Relaxed surfaces of LiZr2N3 (P-3m1)

Miller indices refer to the conventional cell with roughly a = 3.2 Å, c = 7.3 Å. A slab's termination, or an adsorbate's site, needn't be the most stable one. Unless it was free, the lattice is the bulk crystal's, which may come from another functional.

A (0001) slab (4 Li, 12 N and 8 Zr atoms), relaxed in r2SCAN:
24
Lattice="3.2544 0 0 0 5.6369 0 0 0 30.53" pbc="T T F"
Li 0 5.56 7.92
N 1.627 0.88 8.908
N 0 3.828 9.016
Zr 0 1.927 9.867
Zr 1.627 4.69 10.02
N 0 0.017 11.412
N 1.627 2.798 11.355
Zr 1.627 0.943 12.804
Zr 0 3.756 12.836
N 0 1.885 13.808
N 1.627 4.693 13.801
Li 0 0.021 15.265
Li 1.627 2.797 15.265
N 1.627 0.934 16.722
N 0 3.763 16.729
Zr 0 1.876 17.726
Zr 1.627 4.699 17.694
N 1.627 2.802 19.118
N 0 0.021 19.175
Zr 0 3.765 20.51
Zr 1.627 0.891 20.663
N 1.627 4.628 21.514
N 0 1.939 21.622
Li 1.627 2.895 22.61

A (0001) slab (2 Li, 6 N and 4 Zr atoms), relaxed in r2SCAN with the first 4 atoms held:
12
Lattice="3.2544 0 0 -1.6272 2.8184 0 0 0 29.0678" pbc="T T F"
N 0 1.879 12.341
Li 0 0 13.803
N 1.627 0.939 15.265
Zr 0 1.879 16.249
N 1.627 0.939 7.606
Zr 0 1.879 8.399
N 0 0 9.973
Zr 1.627 0.939 11.298
N 0 0 17.739
Zr 1.627 0.939 19.074
N 0 1.879 20.233
Li 0 0 21.227
